Relaxed structures from a DFT study of these cases:
- the reaction C4H12NSi* + H2 → C4H13NSi + H* at a full inhibitor layer of bis(dimethylamino)dimethylsilane (bound by SiMe2(NMe2)2 + H* → SiC4H12N* + C2H7N; 3.1 per nm²) on amorphous Ta2O5 with 4.7 OH per nm²
- the reaction C4H12NOSi* + H2 → C4H13NOSi + H* at a full inhibitor layer of bis(dimethylamino)dimethylsilane (bound by SiMe2(NMe2)2 + H* → SiC4H12N* + C2H7N; 3.1 per nm²) on amorphous Ta2O5 with 4.7 OH per nm²
- H2 adsorbed on a full inhibitor layer of bis(dimethylamino)dimethylsilane (bound by SiMe2(NMe2)2 + H* → SiC4H12N* + C2H7N; 3.1 per nm²) on amorphous Ta2O5 with 4.7 OH per nm²

They can include metastable forms and reference structures, such as a clean host or a free molecule. Learned potentials proposed many of the starting structures, and made any amorphous part.

A slab (C16H56N4O66Si4Ta24), relaxed in r2SCAN+rVV10 with the first 49 atoms held:
170
Lattice="11.1278 0 0 -0.443 11.4116 0 0 0 32.5" pbc="T T F"
H 3.724 9.519 6
H 2.882 7.387 6.176
O 2.842 9.295 6.318
O 2.924 6.495 6.567
H 0.595 9.244 6.573
H 1.854 0.684 7.546
O 0.745 9.534 7.479
H 6.773 5.905 7.679
O 9.882 7.999 7.74
O 7.698 6.181 7.752
O 4.599 10.291 7.785
O 2.536 0.328 8.125
O 4.84 5.154 8.054
Ta 2.679 9.712 8.248
Ta 3.183 6.081 8.387
O 7.596 0.341 8.471
O 9.711 10.951 8.577
H 5.228 4.593 8.747
O 1.61 5.16 8.701
O 10.525 2.332 8.774
O 10.202 5.142 8.752
Ta 9.133 6.652 8.841
O 3.209 7.957 8.753
Ta 5.841 0.005 9.033
O 1.934 2.64 8.963
Ta 10.502 9.309 9.037
O 4.866 1.625 9.154
Ta 9.224 1.087 9.33
Ta 0.371 3.85 9.551
O 7.918 2.576 9.663
O 1.227 9.525 9.707
Ta 3.028 1.444 9.814
O 8.508 8.423 9.819
O 3.427 10.754 9.916
O -0.254 7.551 10.129
O 3.652 5.793 10.381
O 8.093 5.995 10.474
O 5.946 4.169 10.618
O 5.814 10.594 10.649
Ta 7.89 4.029 10.814
O 9.86 3.814 10.904
O 9.649 0.663 11.041
O 5.704 8.032 10.97
O 10.435 9.963 11.014
O 1.763 1.004 11.234
O 3.557 2.826 11.165
O 1.224 3.877 11.188
Ta 7.494 7.897 11.373
O 2.809 8.551 11.393
Ta 4.334 4.613 11.547
Ta 0.817 8.469 11.532
Ta 4.385 9.504 11.619
Ta 0.22 0.011 12.222
O 1.291 6.744 12.374
O -0.046 2.031 12.546
O 7.751 9.389 12.462
O 3.789 11.201 12.515
O 8.005 3.54 12.592
Ta 1.947 2.712 12.721
O 1.019 10.01 12.698
O 10.314 8.089 12.784
O 9.997 5.449 12.947
O 5.386 5.535 12.855
Ta 10.057 3.605 12.971
O 2.94 4.602 12.969
O 7.73 6.817 12.982
O 4.787 8.951 13.353
O 3.532 2.303 13.74
O 9.706 11.101 13.695
O 1.613 0.873 13.762
O 0.794 3.924 13.828
Ta 1.747 5.893 13.943
Ta 3.472 0.351 14.08
Ta 9.663 6.982 14.096
Ta 8.197 10.145 14.192
O 6.715 11.255 14.197
Ta 6.516 5.93 14.306
O 2.977 7.147 14.459
O 9.413 3.14 14.716
O 8.622 8.419 14.934
O 0.177 6.56 14.954
O 2.888 10.063 14.996
O 8.337 5.626 15.115
O 6.242 4.246 15.197
Ta 4.118 8.608 15.232
O 5.616 7.148 15.278
O 4.838 0.783 15.415
H 3.29 4.137 15.482
H -0.004 9.976 15.61
O 2.602 4.766 15.744
Ta 7.952 3.628 15.808
O 5.475 9.707 16.003
Ta 6.468 0.14 16.078
H 10.742 1.518 16.122
O 7.354 1.915 16.141
O 8.114 10.761 16.208
H -0.127 4.425 16.457
H 2.85 5.168 16.636
C -0.309 9.789 16.644
H 10.604 8.727 16.753
O 3.458 8.06 16.948
C 10.555 1.222 17.158
H 5.271 5.891 17.21
H 8.994 7.099 17.205
Si 9.435 10.903 17.221
H 0.573 10.006 17.258
H 3.623 2.106 17.476
C 0.036 4.651 17.512
H 0.698 5.517 17.545
H 9.865 1.939 17.607
O 8.397 4.124 17.551
H 4.835 4.219 17.592
H 0.384 1.29 17.684
H 3.122 0.452 17.763
O 6.065 0.25 17.948
H 0.574 3.803 17.934
C 4.828 5.246 17.969
N 3.451 5.676 18.249
C 8.986 6.766 18.245
H 7.267 9.357 18.24
C 3.497 1.354 18.259
Si 9.562 5.014 18.373
Si 3.317 7.431 18.434
H 0.845 7.413 18.54
H 7.949 6.849 18.578
H 6.463 3.048 18.836
H 9.589 7.463 18.83
N 8.881 10.569 18.812
H 5.459 5.272 18.868
H 2.731 1.702 18.956
Si 5.126 0.974 19.093
H 2.928 3.829 19.104
H 5.672 7.743 19.064
C 1.648 7.83 19.149
C 7.748 9.736 19.143
H 1.511 8.912 19.161
C 2.906 4.89 19.36
C 4.715 8.049 19.492
H 4.72 9.142 19.533
H 1.874 5.168 19.564
H 10.934 0.179 19.694
C 6.119 2.439 19.672
H 10.884 2.894 19.698
H 6.992 10.296 19.704
H 8.049 8.877 19.758
H 2.352 10.937 19.897
N 9.644 4.561 20.025
C 9.673 10.921 19.968
H 7.019 2.092 20.185
H 1.529 7.469 20.173
H 3.495 5.02 20.281
H 5.561 3.073 20.366
C 10.188 3.283 20.442
H 4.662 7.663 20.514
H 10.112 10.034 20.452
N 4.32 11.408 20.465
H 9.403 2.527 20.588
H 9.508 0.025 20.725
H 8.367 6.083 20.713
C 3.011 10.864 20.759
C 8.738 5.106 21.02
H 3.077 9.805 21.039
H 7.873 4.449 21.194
H 6.643 0.268 21.37
H 10.728 3.387 21.392
C 5.229 11.233 21.579
H 2.534 11.394 21.598
H 5.393 10.167 21.792
H 9.258 5.23 21.977
H 5.276 0.285 22.494

A slab (C16H58N4O66Si4Ta24), relaxed in r2SCAN+rVV10 with the first 49 atoms held:
172
Lattice="11.1278 0 0 -0.443 11.4116 0 0 0 32.5" pbc="T T F"
H 3.724 9.519 6
H 2.882 7.387 6.176
O 2.842 9.295 6.318
O 2.924 6.495 6.567
H 0.595 9.244 6.573
H 1.854 0.684 7.546
O 0.745 9.534 7.479
H 6.773 5.905 7.679
O 9.882 7.999 7.74
O 7.698 6.181 7.752
O 4.599 10.291 7.785
O 2.536 0.328 8.125
O 4.84 5.154 8.054
Ta 2.679 9.712 8.248
Ta 3.183 6.081 8.387
O 7.596 0.341 8.471
O 9.711 10.951 8.577
H 5.228 4.593 8.747
O 1.61 5.16 8.701
O 10.525 2.332 8.774
O 10.202 5.142 8.752
Ta 9.133 6.652 8.841
O 3.209 7.957 8.753
Ta 5.841 0.005 9.033
O 1.934 2.64 8.963
Ta 10.502 9.309 9.037
O 4.866 1.625 9.154
Ta 9.224 1.087 9.33
Ta 0.371 3.85 9.551
O 7.918 2.576 9.663
O 1.227 9.525 9.707
Ta 3.028 1.444 9.814
O 8.508 8.423 9.819
O 3.427 10.754 9.916
O -0.254 7.551 10.129
O 3.652 5.793 10.381
O 8.093 5.995 10.474
O 5.946 4.169 10.618
O 5.814 10.594 10.649
Ta 7.89 4.029 10.814
O 9.86 3.814 10.904
O 9.649 0.663 11.041
O 5.704 8.032 10.97
O 10.435 9.963 11.014
O 1.763 1.004 11.234
O 3.557 2.826 11.165
O 1.224 3.877 11.188
Ta 7.494 7.897 11.373
O 2.809 8.551 11.393
Ta 4.334 4.613 11.547
Ta 0.817 8.469 11.532
Ta 4.385 9.504 11.619
Ta 0.221 0.01 12.223
O 1.29 6.744 12.374
O -0.046 2.031 12.547
O 7.75 9.389 12.463
O 3.79 11.202 12.515
O 8.005 3.54 12.591
Ta 1.947 2.712 12.721
O 1.019 10.009 12.698
O 10.313 8.089 12.783
O 9.996 5.449 12.949
O 5.387 5.534 12.856
Ta 10.056 3.605 12.972
O 2.94 4.603 12.968
O 7.73 6.816 12.982
O 4.789 8.953 13.353
O 3.533 2.306 13.741
O 9.706 11.101 13.694
O 1.615 0.872 13.761
O 0.794 3.924 13.828
Ta 1.748 5.894 13.943
Ta 3.475 0.354 14.082
Ta 9.663 6.982 14.096
Ta 8.197 10.146 14.193
O 6.717 11.257 14.2
Ta 6.517 5.929 14.307
O 2.978 7.15 14.458
O 9.41 3.141 14.716
O 8.622 8.419 14.934
O 0.179 6.561 14.953
O 2.891 10.066 14.996
O 8.337 5.627 15.117
O 6.243 4.246 15.198
Ta 4.12 8.609 15.232
O 5.616 7.148 15.278
O 4.841 0.785 15.416
H 3.294 4.137 15.479
H -0.006 9.957 15.594
O 2.608 4.768 15.742
Ta 7.953 3.63 15.812
O 5.479 9.708 16.003
Ta 6.47 0.141 16.082
H 10.763 1.507 16.082
O 7.356 1.917 16.148
O 8.12 10.763 16.208
H -0.122 4.414 16.452
H 2.859 5.169 16.634
C -0.301 9.785 16.634
H 10.611 8.725 16.76
O 3.459 8.059 16.946
C 10.578 1.225 17.122
H 5.279 5.88 17.206
H 8.981 7.107 17.209
H 0.587 10.011 17.235
Si 9.45 10.911 17.209
H 3.622 2.1 17.478
C 0.042 4.658 17.503
H 0.7 5.526 17.521
H 0.408 1.297 17.645
H 9.892 1.951 17.563
O 8.4 4.131 17.553
H 4.843 4.211 17.603
H 3.118 0.445 17.76
H 0.585 3.818 17.937
O 6.065 0.249 17.952
C 4.837 5.242 17.971
N 3.46 5.674 18.249
C 8.995 6.776 18.249
C 3.493 1.346 18.258
H 7.285 9.386 18.262
Si 9.57 5.022 18.368
Si 3.326 7.43 18.433
H 0.859 7.401 18.54
H 7.966 6.86 18.607
H 9.613 7.471 18.82
N 8.911 10.594 18.809
H 6.482 3.028 18.857
H 5.47 5.276 18.868
H 2.726 1.693 18.954
H 5.685 7.758 19.032
Si 5.12 0.966 19.096
H 2.929 3.828 19.1
C 1.658 7.826 19.149
H 1.514 8.907 19.154
C 7.78 9.764 19.157
C 2.912 4.889 19.358
C 4.733 8.049 19.479
H 4.729 9.141 19.535
H 1.881 5.172 19.563
H 10.981 0.198 19.665
C 6.102 2.433 19.688
H 10.885 2.885 19.679
H 7.035 10.328 19.729
H 8.087 8.905 19.769
H 2.341 10.931 19.892
N 9.658 4.558 20.019
C 9.722 10.942 19.952
H 6.978 2.089 20.245
H 1.536 7.469 20.175
H 3.502 5.014 20.279
H 9.343 2.499 20.449
H 5.521 3.08 20.35
C 10.148 3.246 20.397
H 10.166 10.053 20.428
H 4.701 7.649 20.497
N 4.31 11.395 20.464
H 9.571 0.047 20.719
H 8.422 6.099 20.741
C 3.001 10.849 20.754
C 8.736 5.09 21.008
H 3.066 9.787 21.023
H 7.836 4.467 21.117
H 6.632 0.244 21.375
H 10.627 3.287 21.383
C 5.217 11.21 21.578
H 2.525 11.371 21.598
H 5.379 10.143 21.785
H 9.224 5.139 21.988
H 5.264 0.257 22.496
H 8.47 1.882 22.983
H 7.772 2.108 23.097

A slab (C16H58N4O66Si4Ta24), relaxed in r2SCAN+rVV10 with the first 49 atoms held:
172
Lattice="11.1278 0 0 -0.443 11.4116 0 0 0 32.5" pbc="T T F"
H 3.724 9.519 6
H 2.882 7.387 6.176
O 2.842 9.295 6.318
O 2.924 6.495 6.567
H 0.595 9.244 6.573
H 1.854 0.684 7.546
O 0.745 9.534 7.479
H 6.773 5.905 7.679
O 9.882 7.999 7.74
O 7.698 6.181 7.752
O 4.599 10.291 7.785
O 2.536 0.328 8.125
O 4.84 5.154 8.054
Ta 2.679 9.712 8.248
Ta 3.183 6.081 8.387
O 7.596 0.341 8.471
O 9.711 10.951 8.577
H 5.228 4.593 8.747
O 1.61 5.16 8.701
O 10.525 2.332 8.774
O 10.202 5.142 8.752
Ta 9.133 6.652 8.841
O 3.209 7.957 8.753
Ta 5.841 0.005 9.033
O 1.934 2.64 8.963
Ta 10.502 9.309 9.037
O 4.866 1.625 9.154
Ta 9.224 1.087 9.33
Ta 0.371 3.85 9.551
O 7.918 2.576 9.663
O 1.227 9.525 9.707
Ta 3.028 1.444 9.814
O 8.508 8.423 9.819
O 3.427 10.754 9.916
O -0.254 7.551 10.129
O 3.652 5.793 10.381
O 8.093 5.995 10.474
O 5.946 4.169 10.618
O 5.814 10.594 10.649
Ta 7.89 4.029 10.814
O 9.86 3.814 10.904
O 9.649 0.663 11.041
O 5.704 8.032 10.97
O 10.435 9.963 11.014
O 1.763 1.004 11.234
O 3.557 2.826 11.165
O 1.224 3.877 11.188
Ta 7.494 7.897 11.373
O 2.809 8.551 11.393
Ta 4.334 4.613 11.547
Ta 0.816 8.469 11.532
Ta 4.385 9.505 11.619
Ta 0.223 0.01 12.223
O 1.288 6.743 12.373
O 7.753 9.39 12.458
O 3.793 11.205 12.516
O -0.045 2.031 12.551
O 8.005 3.538 12.59
Ta 1.948 2.713 12.722
O 1.018 10.008 12.699
O 10.312 8.09 12.787
O 5.386 5.537 12.854
Ta 10.056 3.606 12.971
O 2.94 4.603 12.969
O 9.992 5.45 12.952
O 7.729 6.816 12.983
O 4.79 8.954 13.352
O 3.535 2.31 13.745
O 9.71 11.099 13.695
O 1.621 0.872 13.759
O 0.795 3.925 13.827
Ta 1.748 5.895 13.943
Ta 3.483 0.358 14.083
Ta 9.662 6.983 14.1
Ta 8.198 10.144 14.19
O 6.716 11.25 14.201
Ta 6.516 5.931 14.305
O 2.979 7.152 14.452
O 9.407 3.146 14.714
O 8.612 8.418 14.934
O 0.179 6.563 14.953
O 2.892 10.069 14.994
O 8.334 5.63 15.124
O 6.243 4.242 15.188
Ta 4.118 8.611 15.229
O 5.612 7.145 15.278
O 4.848 0.783 15.423
H 3.272 4.136 15.498
H 0.003 9.851 15.595
Ta 7.948 3.628 15.809
O 2.594 4.779 15.753
H 10.911 1.401 15.884
O 5.481 9.703 16.006
Ta 6.476 0.134 16.088
O 7.358 1.915 16.144
O 8.138 10.772 16.205
H -0.129 4.476 16.473
H 2.85 5.184 16.641
C -0.308 9.729 16.638
H 10.549 8.685 16.797
C 10.696 1.216 16.94
O 3.444 8.063 16.94
H 5.289 5.878 17.196
H 0.587 9.931 17.238
Si 9.499 10.945 17.16
H 10.041 2.01 17.3
H 8.705 7.097 17.283
H 0.518 1.296 17.477
H 3.621 2.071 17.498
C -0.008 4.701 17.534
O 8.38 4.119 17.562
H 4.836 4.212 17.585
H 0.669 5.554 17.593
H 3.135 0.415 17.799
O 6.078 0.239 17.957
H 0.496 3.843 17.985
C 4.847 5.24 17.96
C 3.507 1.323 18.286
N 3.478 5.686 18.253
C 8.929 6.801 18.311
H 7.364 9.506 18.346
Si 9.499 5.044 18.382
Si 3.362 7.443 18.434
H 0.9 7.383 18.66
H 9.654 7.512 18.711
H 6.471 3.041 18.806
N 8.988 10.759 18.793
H 5.488 5.26 18.851
H 8.006 6.904 18.887
H 5.74 7.797 18.916
H 2.743 1.67 18.987
Si 5.147 0.968 19.11
H 2.94 3.839 19.099
C 1.721 7.844 19.211
H 1.559 8.922 19.183
C 7.902 9.898 19.209
C 2.929 4.899 19.36
C 4.809 8.07 19.418
H 9.491 2.482 19.478
H 4.796 9.162 19.487
H 11.11 0.359 19.551
H 1.899 5.186 19.566
C 6.125 2.452 19.655
H 8.269 9.048 19.801
H 7.179 10.443 19.824
H 2.408 10.9 19.936
C 9.88 11.09 19.882
N 9.477 4.511 20.019
H 7.026 2.135 20.186
H 5.554 3.101 20.323
C 9.815 3.129 20.296
H 3.518 5.02 20.283
H 1.66 7.527 20.255
H 10.363 10.195 20.308
H 10.897 2.976 20.446
H 4.837 7.659 20.432
N 4.808 0.006 20.499
H 9.781 0.174 20.699
C 3.077 10.828 20.791
H 9.5 6.42 20.892
H 3.175 9.766 21.05
C 9.789 5.394 21.124
H 9.308 2.788 21.206
H 6.67 0.356 21.415
H 10.862 5.392 21.377
H 2.591 11.327 21.644
C 5.279 11.269 21.612
H 5.494 10.21 21.812
H 9.244 5.086 22.024
H 5.3 0.29 22.531
H 6.982 3.56 22.483
H 6.96 3.353 23.197

A slab (C16H56N4O66Si4Ta24), relaxed in r2SCAN+rVV10 with the first 49 atoms held:
170
Lattice="11.1278 0 0 -0.443 11.4116 0 0 0 32.5" pbc="T T F"
H 3.724 9.519 6
H 2.882 7.387 6.176
O 2.842 9.295 6.318
O 2.924 6.495 6.567
H 0.595 9.244 6.573
H 1.854 0.684 7.546
O 0.745 9.534 7.479
H 6.773 5.905 7.679
O 9.882 7.999 7.74
O 7.698 6.181 7.752
O 4.599 10.291 7.785
O 2.536 0.328 8.125
O 4.84 5.154 8.054
Ta 2.679 9.712 8.248
Ta 3.183 6.081 8.387
O 7.596 0.341 8.471
O 9.711 10.951 8.577
H 5.228 4.593 8.747
O 1.61 5.16 8.701
O 10.525 2.332 8.774
O 10.202 5.142 8.752
Ta 9.133 6.652 8.841
O 3.209 7.957 8.753
Ta 5.841 0.005 9.033
O 1.934 2.64 8.963
Ta 10.502 9.309 9.037
O 4.866 1.625 9.154
Ta 9.224 1.087 9.33
Ta 0.371 3.85 9.551
O 7.918 2.576 9.663
O 1.227 9.525 9.707
Ta 3.028 1.444 9.814
O 8.508 8.423 9.819
O 3.427 10.754 9.916
O -0.254 7.551 10.129
O 3.652 5.793 10.381
O 8.093 5.995 10.474
O 5.946 4.169 10.618
O 5.814 10.594 10.649
Ta 7.89 4.029 10.814
O 9.86 3.814 10.904
O 9.649 0.663 11.041
O 5.704 8.032 10.97
O 10.435 9.963 11.014
O 1.763 1.004 11.234
O 3.557 2.826 11.165
O 1.224 3.877 11.188
Ta 7.494 7.897 11.373
O 2.809 8.551 11.393
Ta 4.334 4.613 11.547
Ta 0.817 8.469 11.532
Ta 4.385 9.505 11.62
Ta 0.221 0.01 12.223
O 1.29 6.744 12.374
O -0.046 2.031 12.548
O 7.75 9.389 12.462
O 3.789 11.202 12.515
O 8.005 3.54 12.591
Ta 1.947 2.712 12.721
O 1.018 10.009 12.699
O 10.314 8.089 12.783
O 9.996 5.449 12.948
O 5.386 5.534 12.856
Ta 10.056 3.605 12.972
O 2.94 4.602 12.969
O 7.73 6.816 12.982
O 4.788 8.952 13.353
O 3.533 2.305 13.741
O 9.706 11.101 13.694
O 1.615 0.872 13.761
O 0.794 3.924 13.828
Ta 1.748 5.894 13.943
Ta 3.475 0.354 14.081
Ta 9.663 6.982 14.096
Ta 8.196 10.145 14.192
O 6.715 11.255 14.2
Ta 6.517 5.93 14.307
O 2.977 7.149 14.459
O 9.411 3.141 14.716
O 8.621 8.419 14.933
O 0.178 6.561 14.954
O 2.89 10.065 14.996
O 8.338 5.627 15.116
O 6.243 4.247 15.199
Ta 4.118 8.609 15.232
O 5.616 7.149 15.278
O 4.84 0.784 15.418
H 3.296 4.14 15.48
H -0.01 9.958 15.583
O 2.607 4.767 15.743
Ta 7.953 3.629 15.81
O 5.476 9.708 16.006
Ta 6.469 0.14 16.083
H 10.767 1.502 16.084
O 7.355 1.917 16.145
O 8.119 10.761 16.208
H -0.116 4.408 16.454
H 2.854 5.169 16.634
C -0.3 9.782 16.624
H 10.615 8.721 16.748
O 3.458 8.061 16.947
C 10.578 1.219 17.123
H 5.271 5.888 17.206
H 9.008 7.101 17.213
H 0.591 10.006 17.221
Si 9.451 10.904 17.206
H 3.616 2.098 17.477
C 0.045 4.644 17.508
H 0.706 5.51 17.534
H 0.407 1.29 17.65
H 9.891 1.944 17.563
O 8.402 4.126 17.553
H 4.835 4.217 17.598
H 3.119 0.442 17.765
H 0.584 3.8 17.938
O 6.067 0.253 17.953
C 4.83 5.247 17.969
H 7.288 9.374 18.248
C 3.491 1.346 18.26
N 3.453 5.678 18.25
C 9.005 6.766 18.252
Si 9.574 5.01 18.37
Si 3.32 7.433 18.434
H 0.852 7.403 18.548
H 7.971 6.851 18.594
H 6.475 3.041 18.844
H 9.615 7.458 18.835
N 8.912 10.579 18.805
H 5.463 5.277 18.866
H 2.725 1.691 18.957
H 5.678 7.755 19.05
Si 5.122 0.973 19.095
H 2.931 3.831 19.106
H 1.508 8.914 19.148
C 7.778 9.75 19.146
C 1.653 7.833 19.151
C 2.909 4.892 19.361
C 4.722 8.054 19.485
H 4.723 9.147 19.531
H 1.876 5.17 19.566
H 10.99 0.165 19.666
C 6.098 2.448 19.677
H 10.856 2.852 19.675
H 7.03 10.311 19.716
H 8.084 8.889 19.756
H 2.348 10.94 19.907
C 9.727 10.914 19.949
N 9.658 4.545 20.021
H 6.976 2.112 20.235
H 1.538 7.484 20.18
H 5.514 3.095 20.337
H 3.497 5.024 20.282
C 10.145 3.235 20.407
H 10.164 10.018 20.419
H 9.332 2.499 20.495
H 4.679 7.664 20.506
N 4.319 11.406 20.468
H 9.581 0.018 20.722
H 8.441 6.102 20.74
C 3.012 10.861 20.766
C 8.771 5.104 21.025
H 3.079 9.8 21.038
H 7.88 4.479 21.185
H 6.648 0.257 21.365
H 10.652 3.285 21.378
C 5.233 11.224 21.577
H 2.539 11.385 21.611
H 5.397 10.158 21.784
H 9.295 5.186 21.985
H 5.287 0.274 22.496

A slab (C12H45N3O65Si3Ta24), relaxed in r2SCAN+rVV10 with the first 49 atoms held:
152
Lattice="11.1278 0 0 -0.443 11.4116 0 0 0 32.5" pbc="T T F"
H 3.724 9.519 6
H 2.882 7.387 6.176
O 2.842 9.295 6.318
O 2.924 6.495 6.567
H 0.595 9.244 6.573
H 1.854 0.684 7.546
O 0.745 9.534 7.479
H 6.773 5.905 7.679
O 9.882 7.999 7.74
O 7.698 6.181 7.752
O 4.599 10.291 7.785
O 2.536 0.328 8.125
O 4.84 5.154 8.054
Ta 2.679 9.712 8.248
Ta 3.183 6.081 8.387
O 7.596 0.341 8.471
O 9.711 10.951 8.577
H 5.228 4.593 8.747
O 1.61 5.16 8.701
O 10.525 2.332 8.774
O 10.202 5.142 8.752
Ta 9.133 6.652 8.841
O 3.209 7.957 8.753
Ta 5.841 0.005 9.033
O 1.934 2.64 8.963
Ta 10.502 9.309 9.037
O 4.866 1.625 9.154
Ta 9.224 1.087 9.33
Ta 0.371 3.85 9.551
O 7.918 2.576 9.663
O 1.227 9.525 9.707
Ta 3.028 1.444 9.814
O 8.508 8.423 9.819
O 3.427 10.754 9.916
O -0.254 7.551 10.129
O 3.652 5.793 10.381
O 8.093 5.995 10.474
O 5.946 4.169 10.618
O 5.814 10.594 10.649
Ta 7.89 4.029 10.814
O 9.86 3.814 10.904
O 9.649 0.663 11.041
O 5.704 8.032 10.97
O 10.435 9.963 11.014
O 1.763 1.004 11.234
O 3.557 2.826 11.165
O 1.224 3.877 11.188
Ta 7.494 7.897 11.373
O 2.809 8.551 11.393
Ta 4.337 4.615 11.548
Ta 0.814 8.467 11.53
Ta 4.383 9.506 11.618
Ta 0.225 0.015 12.225
O 1.28 6.733 12.351
O -0.044 2.035 12.546
O 7.712 9.399 12.465
O 3.789 11.194 12.532
O 8.011 3.549 12.595
Ta 1.951 2.71 12.719
O 1.016 10.011 12.696
O 5.401 5.534 12.849
O 10.302 8.087 12.767
Ta 10.06 3.615 12.975
O 2.946 4.596 12.965
O 10.001 5.456 12.971
O 7.738 6.84 12.998
O 4.801 8.94 13.341
O 3.532 2.294 13.742
O 9.714 11.114 13.721
O 1.61 0.868 13.758
O 0.803 3.927 13.823
Ta 1.739 5.89 13.924
Ta 3.458 0.34 14.094
Ta 9.664 7.01 14.115
Ta 8.192 10.177 14.162
O 6.743 11.355 14.157
Ta 6.53 5.919 14.307
O 2.99 7.139 14.403
O 9.44 3.159 14.732
O 0.192 6.593 14.942
O 8.685 8.493 14.959
O 2.88 10.04 14.987
O 8.348 5.653 15.129
O 6.276 4.224 15.18
Ta 4.109 8.583 15.208
O 5.622 7.128 15.282
O 4.795 0.784 15.465
H 3.234 4.109 15.466
O 2.587 4.781 15.726
Ta 7.976 3.623 15.823
O 5.461 9.717 15.944
Ta 6.472 0.135 16.019
H 7.892 10.637 16.031
O 7.41 1.895 16.13
H -0.18 4.655 16.426
H 2.861 5.164 16.622
O 3.463 7.984 16.911
H 5.324 5.587 17.136
H 8.928 7.17 17.326
H 4.734 3.97 17.546
C -0.003 4.718 17.5
O 8.393 4.153 17.566
H 0.715 5.527 17.647
H 0.48 3.786 17.795
O 6.385 0.147 17.929
C 4.835 4.998 17.911
H 3.747 1.574 18.142
N 3.514 5.566 18.21
Si 9.544 5.044 18.408
C 8.982 6.811 18.357
Si 3.553 7.33 18.396
H 5.967 7.685 18.404
H 5.484 4.976 18.796
H 7.983 6.926 18.78
H 2.946 11.382 18.76
H 6.637 2.96 18.95
H 9.658 7.468 18.909
C 3.873 0.918 19.008
H 2.75 3.756 18.96
H 1.143 7.527 18.955
C 5.172 7.846 19.136
Si 5.694 0.678 19.319
C 2.888 4.791 19.285
C 2.082 7.871 19.393
H 5.165 8.917 19.36
H 2.056 8.964 19.402
H 1.912 5.195 19.544
H 10.865 2.86 19.599
C 6.554 2.263 19.784
H 3.345 1.369 19.851
N 9.678 4.541 20.041
H 5.421 7.298 20.049
H 7.572 2.048 20.116
H 7.519 10.784 20.124
H 3.513 4.772 20.19
C 10.345 3.318 20.44
H 2.126 7.529 20.429
N 5.469 10.905 20.546
H 6.037 2.765 20.607
H 9.633 2.579 20.833
H 8.435 6.047 20.817
C 6.811 10.493 20.903
H 6.869 9.402 21.004
C 8.893 5.106 21.12
H -0.046 3.513 21.231
H 3.479 10.815 21.196
H 8.093 4.425 21.443
C 4.473 10.488 21.503
H 4.45 9.392 21.592
H 7.141 10.934 21.855
H 9.528 5.308 21.993
H 4.668 10.892 22.508
